Relaxed structures from a DFT study of C on Si's site near the interface of SiO2 on the polar faces of 4H-SiC

They can include metastable forms and reference structures, such as a clean host or a free molecule. Learned potentials proposed many of the starting structures, and made any amorphous part.

A periodic cell (C92H8O63Si119, charge -2), relaxed in r2SCAN:
282
Lattice="11.0972 0 0 -0.4268 11.089 0 -0.8096 0.6209 25.9901" pbc="T T T"
C 4.059 4.637 0.507
C 4.934 1.635 0.645
C 3.167 7.627 0.626
C 7.959 1.045 0.736
C 0.971 5.304 0.732
C 6.156 6.865 0.7
C 8.274 9.03 0.7
C 10.848 0.113 0.762
C 1.884 2.384 0.759
C 10.013 3.056 0.784
C 7.032 3.894 0.778
C 9.182 6.07 0.815
C 0.181 8.29 0.801
C 5.303 9.817 0.78
C 2.316 10.562 0.757
Si 3.625 2.899 1.242
Si 2.752 5.856 1.182
Si 5.737 5.132 1.304
Si 4.875 8.088 1.34
Si 1.893 8.82 1.35
Si 7.031 10.324 1.279
Si 1.457 0.663 1.385
Si 6.596 2.179 1.356
Si 0.605 3.581 1.392
Si 8.735 4.322 1.398
Si -0.227 6.588 1.444
Si 7.852 7.324 1.359
Si 9.982 9.501 1.384
Si 4.034 11.044 1.367
Si 9.631 1.369 1.499
C 2.749 5.848 3.127
C 6.593 2.156 3.235
C 3.619 2.903 3.161
C 5.726 5.116 3.197
C 7.873 7.322 3.234
C 4.876 8.075 3.216
C 1.904 8.807 3.231
C 7.034 10.315 3.19
C 4.033 11.039 3.238
C 1.466 0.669 3.257
C 9.601 1.392 3.327
C 0.618 3.613 3.263
C 8.734 4.36 3.264
C -0.224 6.575 3.292
C 10 9.522 3.259
Si 2.34 4.131 3.835
Si 4.447 6.345 3.84
Si 6.59 8.574 3.849
Si 6.17 0.433 3.87
Si 3.182 1.182 3.862
Si 0.21 1.898 3.929
Si 8.297 2.636 3.901
Si 5.309 3.392 3.857
Si 10.443 4.847 3.904
Si 7.435 5.598 3.87
Si 1.495 7.075 3.867
Si 9.577 7.807 3.905
Si 3.605 9.309 3.876
Si 0.62 10.027 3.894
Si 8.728 10.755 3.906
C 6.17 0.421 5.75
C 3.18 1.18 5.749
C 5.312 3.388 5.749
C 2.343 4.135 5.738
C 4.452 6.35 5.733
C 6.588 8.57 5.736
C 0.202 1.902 5.794
C 8.296 2.635 5.772
C 10.44 4.853 5.774
C 7.437 5.6 5.753
C 1.491 7.077 5.755
C 9.577 7.809 5.781
C 3.607 9.307 5.758
C 0.626 10.028 5.781
C 8.731 10.76 5.773
Si 1.483 0.672 6.416
Si 9.58 1.399 6.401
Si 6.582 2.14 6.395
Si 3.61 2.896 6.4
Si 0.641 3.634 6.397
Si 8.723 4.365 6.39
Si 5.724 5.122 6.392
Si 2.764 5.855 6.414
Si -0.221 6.581 6.394
Si 7.85 7.331 6.394
Si 4.884 8.075 6.397
Si 1.916 8.796 6.419
Si 10.011 9.534 6.417
Si 7.021 10.283 6.406
Si 4.032 11.033 6.399
C 1.478 0.673 8.294
C 9.58 1.4 8.261
C 6.578 2.133 8.265
C 3.609 2.888 8.282
C 0.646 3.637 8.263
C 8.725 4.364 8.254
C 5.718 5.131 8.268
C 2.764 5.861 8.304
C -0.22 6.585 8.259
C 7.838 7.335 8.266
C 4.891 8.095 8.267
C 1.923 8.79 8.305
C 10.017 9.536 8.29
C 7.032 10.289 8.267
C 4.022 11.034 8.264
Si 9.145 6.124 8.848
Si 7.872 0.92 8.936
Si 1.91 2.404 8.937
Si 10.039 3.116 8.865
Si 6.981 3.867 8.862
Si 4.025 4.606 8.94
Si 1.056 5.357 8.94
Si 0.211 8.302 8.921
Si 8.29 9.054 8.919
Si 2.342 10.526 8.929
Si -0.663 11.27 8.92
Si 4.878 1.649 8.959
Si 6.113 6.871 8.969
Si 3.245 7.584 8.994
Si 5.32 9.828 8.967
C 10.056 3.113 10.718
C 6.97 3.859 10.7
C 9.115 6.138 10.689
C 5.363 9.988 10.732
C 7.913 0.955 10.833
C 1.897 2.407 10.838
C 4.014 4.585 10.823
C 1.049 5.35 10.832
C 0.236 8.287 10.802
C 8.3 9.054 10.801
C 2.339 10.531 10.807
C -0.663 11.275 10.806
C 4.86 1.687 10.877
C 6.015 6.872 10.887
C 3.338 7.551 10.917
Si 8.711 4.361 11.112
Si 1.481 0.666 11.414
Si 6.602 2.168 11.446
Si 5.716 5.111 11.429
Si -0.269 6.56 11.405
Si 7.793 7.326 11.398
Si 1.981 8.786 11.429
Si 10.024 9.534 11.401
Si 6.983 10.294 11.403
Si 4.07 10.987 11.442
Si 9.595 1.44 11.454
Si 3.592 2.905 11.505
Si 0.606 3.635 11.461
Si 2.819 5.856 11.503
C 4.713 7.309 11.751
C 8.737 4.327 12.836
C 1.474 0.665 13.275
C 5.831 5.027 13.293
C -0.303 6.528 13.31
C 7.882 7.26 13.281
C 4.894 7.997 13.256
C 1.878 8.785 13.297
C 10.016 9.548 13.275
C 7.017 10.272 13.304
C 9.584 1.443 13.437
C 6.618 2.155 13.389
C 0.556 3.613 13.422
C 2.73 5.829 13.389
C 4.022 10.97 13.383
C 3.574 2.908 13.474
Si 7.622 5.421 13.8
Si 4.534 6.274 13.786
Si 9.57 7.804 13.842
Si 6.166 0.402 13.94
Si 8.349 2.865 13.883
Si 10.189 4.783 13.86
Si 1.407 7.061 13.902
Si 6.61 8.512 13.878
Si 3.59 9.18 13.945
Si 0.622 10.028 13.885
Si 8.711 10.764 13.913
Si 3.173 1.127 13.952
Si 0.219 1.861 13.992
Si 5.348 3.385 13.973
Si 2.233 4.179 14.056
C 8.719 4.396 15.157
H 1.224 7.171 15.348
O 4.75 6.13 15.491
O 9.48 7.931 15.479
O 6.912 8.559 15.544
O 0.678 10.193 15.542
O 6.056 0.413 15.571
O 2.964 1.013 15.595
O 5.497 3.584 15.617
O 3.405 8.905 15.596
O 8.694 10.507 15.555
O 0.422 1.643 15.665
O 1.978 4.443 15.69
Si 8.407 8.992 16.088
Si 1.537 0.535 16.206
H 8.701 4.439 16.243
Si 5.171 4.922 16.471
Si 3.113 8.233 17.047
Si 6.207 0.726 17.121
H 10.386 1.696 17.07
Si 2.41 5.133 17.09
O 2.444 6.75 17.093
O 7.422 1.774 17.32
O 3.891 4.578 17.42
O 6.269 5.292 17.615
O 4.865 1.416 17.744
O 8.681 8.945 17.667
O 4.552 8.155 17.78
O 1.222 11.509 17.819
O 10.001 1.513 17.942
O 6.077 10.394 17.868
O 2.137 9.121 18.011
O 1.516 4.604 18.345
Si 8.592 2.14 18.365
O 8.721 3.76 18.513
Si 5.575 9.051 18.627
O 8.946 6.472 18.686
Si 8.373 7.977 18.91
Si 1.501 10.314 18.898
Si 4.556 2.206 19.124
O 6.765 8.05 19.075
Si 5.868 5.033 19.196
O 2.996 2.601 19.287
O 5.5 3.469 19.375
Si 8.684 5.068 19.465
Si 1.89 3.71 19.649
O 0.091 9.984 19.621
H 4.816 5.912 19.696
O 8.154 1.45 19.77
O 4.852 9.546 19.976
O 7.205 5.227 20.103
O 2.51 10.663 20.148
O 0.528 3.008 20.189
O 9.058 8.581 20.235
O 4.969 1.167 20.291
O 9.773 4.86 20.642
Si 4.061 10.764 20.654
Si -0.993 9.68 20.776
O 2.439 4.64 20.896
Si 8.674 1.154 21.26
Si -0.525 3.602 21.281
O 9.265 10.976 21.276
O 9.531 2.459 21.722
O 1.053 6.694 21.755
O -0.234 9.019 22.052
O 7.359 0.918 22.204
Si 1.647 5.241 22.181
O 4.52 10.668 22.212
O 0.395 4.22 22.491
Si 0.194 7.64 22.751
Si 5.622 11.522 23.057
O 9.966 6.801 23.204
O 2.52 5.502 23.521
O 5.219 1.572 23.82
O 1.143 7.927 24.038
O 8.836 4.465 24.099
O 4.114 3.704 24.226
O 9.765 2.038 24.32
O 5.072 5.997 24.309
O 3.933 8.188 24.27
O 6.672 8.251 24.28
O 2.383 10.121 24.334
O 8.705 10.384 24.331
O 6.158 10.655 24.298
O -0.001 11.246 24.332
O 2.625 1.585 24.365
Si 9.591 5.883 24.477
Si 3.675 5.177 24.618
Si 4.08 2.206 24.754
Si 5.316 7.517 24.828
Si 2.438 8.566 24.772
Si 7.313 9.677 24.841
Si 1.498 11.325 24.91
Si 9.631 11.632 24.893
Si 8.798 3.129 25.052
O 7.443 2.149 25.323
O -0.092 5.677 25.286
O 8.545 6.767 25.353
H 0.992 3.017 25.655
H 6.254 4.503 25.674
H -0.648 8.863 25.697
H 4.461 10.449 25.678

A periodic cell (C92H8O63Si119, charge -1, net moment 1 μB), relaxed in r2SCAN:
282
Lattice="11.0972 0 0 -0.4268 11.089 0 -0.8096 0.6209 25.9901" pbc="T T T"
C 4.054 4.628 0.508
C 4.928 1.626 0.647
C 3.162 7.619 0.63
C 7.952 1.036 0.741
C 0.963 5.295 0.73
C 6.149 6.857 0.704
C 8.266 9.023 0.703
C 10.843 0.106 0.765
C 1.879 2.376 0.76
C 10.005 3.046 0.786
C 7.024 3.883 0.782
C 9.174 6.062 0.815
C 0.174 8.284 0.803
C 5.296 9.809 0.783
C 2.311 10.555 0.758
Si 3.62 2.89 1.24
Si 2.745 5.846 1.178
Si 5.73 5.123 1.303
Si 4.869 8.079 1.34
Si 1.886 8.812 1.347
Si 7.024 10.316 1.279
Si 1.453 0.656 1.384
Si 6.588 2.169 1.358
Si 0.597 3.573 1.387
Si 8.728 4.312 1.397
Si -0.235 6.58 1.44
Si 7.845 7.316 1.358
Si 9.973 9.494 1.383
Si 4.027 11.036 1.367
Si 9.624 1.359 1.5
C 2.74 5.835 3.127
C 6.583 2.145 3.243
C 3.613 2.889 3.166
C 5.718 5.105 3.199
C 7.864 7.313 3.238
C 4.867 8.065 3.22
C 1.894 8.799 3.232
C 7.022 10.305 3.196
C 4.026 11.028 3.244
C 1.46 0.662 3.261
C 9.591 1.38 3.333
C 0.607 3.601 3.261
C 8.725 4.351 3.267
C -0.234 6.566 3.29
C 9.987 9.514 3.26
Si 2.33 4.115 3.827
Si 4.438 6.334 3.833
Si 6.58 8.564 3.85
Si 6.16 0.422 3.875
Si 3.177 1.169 3.868
Si 0.2 1.888 3.927
Si 8.288 2.626 3.9
Si 5.3 3.383 3.857
Si 10.435 4.837 3.899
Si 7.427 5.59 3.867
Si 1.485 7.065 3.858
Si 9.569 7.797 3.9
Si 3.596 9.3 3.874
Si 0.607 10.02 3.885
Si 8.713 10.743 3.909
C 2.331 4.11 5.73
C 4.44 6.336 5.731
C 1.48 7.065 5.746
C 6.574 8.559 5.745
C 6.159 0.411 5.766
C 3.179 1.16 5.771
C 0.189 1.888 5.796
C 8.286 2.626 5.776
C 5.304 3.381 5.757
C 10.432 4.842 5.773
C 7.43 5.593 5.756
C 9.568 7.8 5.779
C 3.595 9.296 5.762
C 0.605 10.024 5.769
C 8.706 10.747 5.787
Si 1.471 0.658 6.413
Si 9.566 1.387 6.398
Si 6.575 2.134 6.394
Si 3.603 2.884 6.4
Si 0.628 3.619 6.391
Si 8.717 4.357 6.386
Si 5.718 5.117 6.388
Si 2.749 5.83 6.389
Si -0.227 6.572 6.385
Si 7.846 7.324 6.389
Si 4.866 8.058 6.39
Si 1.892 8.793 6.396
Si 9.998 9.526 6.41
Si 6.997 10.268 6.422
Si 4.032 11.009 6.417
C 1.47 0.663 8.297
C 9.562 1.383 8.265
C 6.571 2.129 8.272
C 3.607 2.873 8.294
C 0.629 3.618 8.263
C 8.719 4.356 8.257
C 5.716 5.13 8.276
C 2.743 5.818 8.262
C -0.227 6.578 8.254
C 7.836 7.334 8.266
C 4.848 8.05 8.268
C 1.886 8.799 8.263
C 9.998 9.533 8.286
C 6.989 10.267 8.315
C 4.037 10.996 8.319
Si 9.146 6.117 8.844
Si 7.857 0.911 8.932
Si 1.9 2.394 8.933
Si 10.025 3.1 8.861
Si 6.977 3.868 8.854
Si 4.018 4.607 8.929
Si 1.042 5.34 8.925
Si 0.189 8.299 8.916
Si 8.29 9.048 8.926
Si 2.321 10.506 8.927
Si -0.673 11.261 8.919
Si 4.876 1.634 8.954
Si 6.118 6.874 8.955
Si 3.139 7.546 8.954
Si 5.289 9.719 8.986
C 10.029 3.085 10.719
C 6.961 3.889 10.701
C 9.141 6.123 10.687
C 3.02 7.508 10.743
C 7.861 0.925 10.837
C 1.901 2.4 10.836
C 4.025 4.601 10.828
C 1.016 5.308 10.828
C 0.152 8.303 10.8
C 8.301 9.061 10.815
C 2.318 10.505 10.807
C -0.672 11.276 10.81
C 4.886 1.603 10.875
C 6.095 6.992 10.898
C 5.328 9.602 10.936
Si 8.72 4.362 11.114
Si 1.477 0.663 11.415
Si 5.735 5.162 11.4
Si 2.743 5.871 11.424
Si -0.265 6.56 11.399
Si 7.878 7.327 11.419
Si 1.898 8.75 11.388
Si 10.009 9.546 11.412
Si 9.576 1.42 11.46
Si 6.594 2.176 11.459
Si 3.602 2.886 11.5
Si 0.588 3.609 11.461
Si 7.021 10.266 11.47
Si 4.028 10.916 11.489
C 5.329 8.178 11.631
C 8.746 4.34 12.838
C 5.001 8.071 13.208
C 1.486 0.676 13.275
C 5.825 5.085 13.266
C 2.793 5.863 13.347
C -0.273 6.533 13.308
C 7.932 7.274 13.31
C 1.888 8.791 13.274
C 10.03 9.564 13.287
C 9.591 1.458 13.442
C 6.621 2.184 13.394
C 0.571 3.624 13.42
C 7.046 10.296 13.352
C 4.031 10.975 13.399
C 3.59 2.917 13.465
Si 7.646 5.446 13.805
Si 4.571 6.332 13.842
Si 8.361 2.883 13.893
Si 10.205 4.796 13.86
Si 1.44 7.075 13.886
Si 9.621 7.816 13.868
Si 3.598 9.192 13.93
Si 0.644 10.036 13.886
Si 8.749 10.787 13.949
Si 6.179 0.429 13.962
Si 3.175 1.142 13.962
Si 0.235 1.875 13.996
Si 5.35 3.426 13.958
Si 2.26 4.205 14.033
Si 6.693 8.535 13.951
C 8.724 4.409 15.16
H 1.272 7.156 15.333
O 4.816 6.238 15.495
O 9.561 7.956 15.503
O 0.71 10.204 15.541
O 6.053 0.445 15.582
O 2.973 1.034 15.6
O 5.51 3.67 15.591
O 7.005 8.576 15.603
O 3.437 8.881 15.566
O 8.756 10.535 15.587
O 0.431 1.651 15.663
O 2.006 4.488 15.661
Si 8.501 9.019 16.137
Si 1.546 0.547 16.217
H 8.704 4.452 16.246
Si 5.201 4.991 16.475
Si 3.133 8.258 17.046
Si 6.228 0.752 17.136
H 10.401 1.717 17.086
Si 2.415 5.165 17.079
O 2.455 6.781 17.083
O 7.443 1.802 17.313
O 3.909 4.639 17.39
O 6.292 5.343 17.619
O 4.884 1.436 17.749
O 8.769 8.973 17.71
O 1.647 0.437 17.826
O 4.576 8.187 17.767
O 6.114 10.416 17.859
O 10.012 1.527 17.954
O 2.159 9.158 17.99
O 1.527 4.619 18.323
Si 8.605 2.159 18.375
O 8.733 3.78 18.514
Si 5.604 9.077 18.621
O 8.97 6.486 18.692
Si 8.409 7.992 18.933
Si 1.511 10.329 18.905
Si 4.571 2.232 19.127
O 6.797 8.074 19.054
Si 5.89 5.064 19.204
O 3.012 2.633 19.265
O 5.516 3.499 19.352
Si 8.706 5.084 19.474
Si 1.899 3.732 19.64
O 0.109 9.977 19.631
H 4.832 5.94 19.698
O 8.156 1.464 19.773
O 4.877 9.579 19.962
O 7.225 5.249 20.108
O 2.529 10.679 20.142
O 0.539 3.025 20.175
O 4.976 1.197 20.298
O 9.074 8.579 20.273
O 9.791 4.871 20.648
Si 4.078 10.786 20.652
Si -0.976 9.687 20.796
O 2.445 4.666 20.88
Si 8.684 1.163 21.264
Si -0.508 3.608 21.281
O 9.279 10.989 21.271
O 9.546 2.467 21.717
O 1.051 6.703 21.756
O -0.22 9.033 22.074
O 7.372 0.925 22.209
Si 1.656 5.254 22.176
O 4.533 10.677 22.207
O 0.416 4.22 22.488
Si 0.192 7.641 22.761
Si 5.633 11.528 23.061
O 9.961 6.8 23.205
O 2.531 5.513 23.513
O 5.224 1.574 23.823
O 8.83 4.458 24.1
O 1.137 7.913 24.052
O 4.102 3.697 24.226
O 9.755 2.029 24.319
O 5.076 5.986 24.316
O 3.929 8.177 24.273
O 6.668 8.246 24.284
O 2.378 10.11 24.335
O 8.705 10.373 24.336
O 6.159 10.653 24.3
O -0.005 11.242 24.335
O 2.626 1.574 24.365
Si 9.585 5.878 24.475
Si 3.674 5.172 24.617
Si 4.078 2.199 24.753
Si 5.314 7.509 24.83
Si 2.435 8.556 24.775
Si 7.309 9.67 24.842
Si 1.495 11.316 24.909
Si 9.627 11.624 24.893
Si 8.791 3.121 25.051
O 7.436 2.14 25.329
O -0.1 5.665 25.287
O 8.538 6.76 25.354
H 0.989 3.009 25.654
H 6.246 4.49 25.678
H -0.657 8.858 25.698
H 4.455 10.441 25.681

A periodic cell (C92H8O63Si119, charge -1, net moment 1 μB), relaxed in r2SCAN:
282
Lattice="11.0972 0 0 -0.4268 11.089 0 -0.8096 0.6209 25.9901" pbc="T T T"
C 4.063 4.624 0.507
C 3.173 7.613 0.627
C 7.967 1.029 0.737
C 4.935 1.624 0.651
C 0.977 5.289 0.729
C 6.161 6.851 0.699
C 8.279 9.017 0.698
C 10.856 0.1 0.763
C 1.89 2.369 0.762
C 10.021 3.039 0.785
C 7.038 3.877 0.775
C 9.189 6.055 0.813
C 0.187 8.278 0.803
C 5.308 9.805 0.782
C 2.322 10.549 0.76
Si 3.628 2.887 1.242
Si 2.758 5.842 1.178
Si 5.743 5.117 1.297
Si 4.881 8.074 1.336
Si 1.899 8.807 1.349
Si 7.038 10.309 1.276
Si 1.464 0.649 1.386
Si 6.602 2.163 1.351
Si 0.612 3.567 1.39
Si 8.743 4.305 1.391
Si -0.22 6.573 1.438
Si 7.858 7.31 1.352
Si 9.987 9.489 1.381
Si 4.038 11.031 1.368
Si 9.638 1.353 1.5
C 2.756 5.831 3.127
C 6.6 2.136 3.234
C 3.623 2.886 3.166
C 5.734 5.098 3.192
C 7.882 7.307 3.23
C 4.883 8.06 3.216
C 1.911 8.793 3.234
C 7.039 10.299 3.192
C 4.04 11.023 3.244
C 1.474 0.656 3.265
C 9.608 1.374 3.332
C 0.626 3.597 3.265
C 8.742 4.343 3.26
C -0.213 6.559 3.287
C 10.005 9.511 3.26
Si 5.315 3.371 3.845
Si 2.347 4.116 3.834
Si 4.455 6.328 3.83
Si 6.597 8.558 3.842
Si 6.176 0.414 3.87
Si 3.191 1.165 3.868
Si 0.215 1.884 3.93
Si 8.304 2.62 3.895
Si 10.451 4.832 3.897
Si 7.444 5.581 3.856
Si 1.504 7.061 3.861
Si 9.59 7.792 3.891
Si 3.612 9.294 3.876
Si 0.625 10.013 3.891
Si 8.729 10.737 3.909
C 5.317 3.362 5.736
C 2.351 4.119 5.746
C 7.449 5.582 5.739
C 4.462 6.329 5.727
C 6.597 8.55 5.735
C 6.173 0.4 5.759
C 3.191 1.157 5.769
C 0.204 1.887 5.801
C 8.301 2.619 5.771
C 10.449 4.839 5.771
C 1.504 7.064 5.753
C 9.597 7.796 5.763
C 3.616 9.289 5.766
C 0.63 10.016 5.784
C 8.724 10.74 5.79
Si 1.486 0.658 6.417
Si 9.58 1.383 6.399
Si 6.588 2.122 6.385
Si 3.62 2.881 6.398
Si 0.645 3.622 6.395
Si 8.732 4.35 6.38
Si 5.735 5.092 6.363
Si 2.776 5.843 6.406
Si -0.207 6.569 6.38
Si 7.877 7.315 6.366
Si 4.896 8.049 6.386
Si 1.92 8.785 6.414
Si 10.016 9.518 6.411
Si 7.01 10.257 6.418
Si 4.044 11.007 6.414
C 8.736 4.347 8.249
C 5.731 5.084 8.223
C -0.198 6.576 8.248
C 7.884 7.323 8.219
C 1.478 0.666 8.3
C 9.573 1.38 8.268
C 6.583 2.108 8.259
C 3.617 2.874 8.291
C 0.65 3.628 8.269
C 2.778 5.853 8.31
C 4.913 8.033 8.266
C 1.927 8.786 8.306
C 10.018 9.526 8.289
C 7 10.255 8.315
C 4.042 10.996 8.313
Si 6.995 3.843 8.847
Si 9.173 6.107 8.837
Si 7.863 0.895 8.928
Si 1.913 2.398 8.935
Si 10.041 3.1 8.861
Si 4.05 4.604 8.928
Si 1.071 5.353 8.925
Si 6.2 6.79 8.92
Si 0.21 8.294 8.916
Si 8.298 9.023 8.913
Si 2.329 10.52 8.937
Si -0.666 11.257 8.919
Si 4.886 1.637 8.951
Si 3.249 7.582 8.98
Si 5.291 9.718 8.982
C 10.055 3.085 10.721
C 6.998 3.793 10.691
C 9.212 6.102 10.678
C 6.289 6.701 10.703
C 7.844 0.867 10.831
C 1.906 2.415 10.839
C 4.057 4.608 10.826
C 1.1 5.373 10.83
C 0.201 8.297 10.802
C 8.294 9.019 10.799
C 2.302 10.543 10.82
C -0.679 11.269 10.809
C 4.873 1.639 10.873
C 3.327 7.683 10.933
C 5.198 9.64 10.932
Si 8.732 4.349 11.102
Si 1.454 0.686 11.424
Si 5.809 5.106 11.354
Si -0.238 6.561 11.404
Si 7.86 7.255 11.353
Si 1.898 8.823 11.449
Si 10.001 9.533 11.405
Si 6.971 10.205 11.444
Si 9.564 1.408 11.457
Si 6.6 2.139 11.454
Si 3.604 2.909 11.501
Si 0.615 3.639 11.462
Si 2.832 5.89 11.466
Si 3.994 10.99 11.504
C 4.575 8.37 11.635
C 8.731 4.34 12.828
C 5.81 5.089 13.245
C 4.837 8.117 13.213
C 1.454 0.691 13.284
C -0.296 6.542 13.309
C 7.883 7.268 13.261
C 1.841 8.819 13.319
C 9.993 9.564 13.279
C 6.996 10.282 13.319
C 9.562 1.454 13.439
C 6.603 2.181 13.395
C 0.555 3.639 13.418
C 2.775 5.874 13.364
C 3.991 11.009 13.417
C 3.57 2.936 13.468
Si 7.619 5.448 13.782
Si 4.551 6.342 13.831
Si 9.564 7.814 13.842
Si 8.338 2.887 13.887
Si 10.18 4.803 13.857
Si 1.406 7.087 13.903
Si 6.614 8.523 13.875
Si 0.587 10.059 13.906
Si 8.698 10.776 13.928
Si 6.148 0.433 13.961
Si 3.143 1.171 13.974
Si 0.201 1.889 13.997
Si 5.337 3.439 13.953
Si 2.241 4.213 14.041
Si 3.528 9.244 14.009
C 8.702 4.417 15.152
H 1.251 7.152 15.35
O 4.809 6.262 15.483
O 9.472 7.94 15.478
O 6.901 8.551 15.535
O 6.053 0.424 15.583
O 2.932 1.06 15.61
O 5.489 3.688 15.588
O 3.344 8.965 15.645
O 0.645 10.235 15.558
O 8.669 10.511 15.563
O 0.397 1.682 15.668
O 1.984 4.505 15.665
Si 8.393 8.991 16.097
Si 1.505 0.574 16.229
H 8.679 4.462 16.238
Si 5.186 5.015 16.467
Si 6.205 0.735 17.139
H 10.368 1.742 17.083
Si 2.392 5.182 17.084
O 2.407 6.798 17.097
Si 3.075 8.28 17.099
O 7.414 1.79 17.327
O 3.892 4.672 17.383
O 6.275 5.365 17.615
O 4.856 1.421 17.741
O 8.655 8.947 17.671
O 1.625 0.457 17.836
O 4.528 8.181 17.797
O 9.987 1.532 17.95
O 6.076 10.4 17.871
O 2.108 9.159 18.064
O 1.51 4.624 18.326
Si 8.58 2.158 18.381
O 8.705 3.78 18.515
Si 5.557 9.073 18.648
O 8.931 6.491 18.698
Si 8.353 7.992 18.929
Si 1.474 10.366 18.936
Si 4.553 2.231 19.113
O 6.744 8.068 19.097
Si 5.868 5.067 19.196
O 2.996 2.637 19.254
O 5.502 3.499 19.319
Si 8.679 5.085 19.476
Si 1.886 3.735 19.638
O 0.065 10.031 19.648
H 4.807 5.932 19.699
O 8.145 1.463 19.781
O 4.821 9.588 19.979
O 7.198 5.242 20.112
O 0.526 3.03 20.175
O 9.042 8.606 20.244
O 2.49 10.725 20.173
O 4.963 1.21 20.294
O 9.773 4.876 20.643
Si 4.045 10.811 20.668
Si 10.085 9.699 20.803
O 2.44 4.664 20.879
Si 8.667 1.175 21.276
Si -0.521 3.618 21.279
O 9.246 10.99 21.307
O 9.534 2.477 21.72
O 1.055 6.709 21.75
O -0.247 9.024 22.065
O 7.354 0.948 22.218
Si 1.654 5.258 22.173
O 4.512 10.704 22.219
O 0.407 4.231 22.483
Si 0.191 7.643 22.755
Si 5.626 11.534 23.072
O 9.97 6.79 23.203
O 2.53 5.517 23.51
O 5.234 1.576 23.854
O 1.14 7.924 24.043
O 8.845 4.45 24.101
O 4.091 3.693 24.221
O 9.779 2.024 24.316
O 5.08 5.979 24.312
O 3.937 8.169 24.268
O 6.679 8.236 24.28
O 2.397 10.109 24.339
O 8.71 10.371 24.332
O 6.162 10.639 24.293
O 0.005 11.223 24.335
O 2.627 1.571 24.368
Si 9.599 5.87 24.474
Si 3.675 5.171 24.613
Si 4.074 2.2 24.762
Si 5.323 7.502 24.825
Si 2.444 8.553 24.77
Si 7.317 9.663 24.837
Si 1.504 11.308 24.911
Si 9.639 11.617 24.891
Si 8.811 3.112 25.05
O 7.461 2.126 25.326
O -0.083 5.659 25.285
O 8.555 6.755 25.352
H 0.998 3.001 25.657
H 6.26 4.484 25.671
H -0.641 8.854 25.698
H 4.467 10.439 25.68
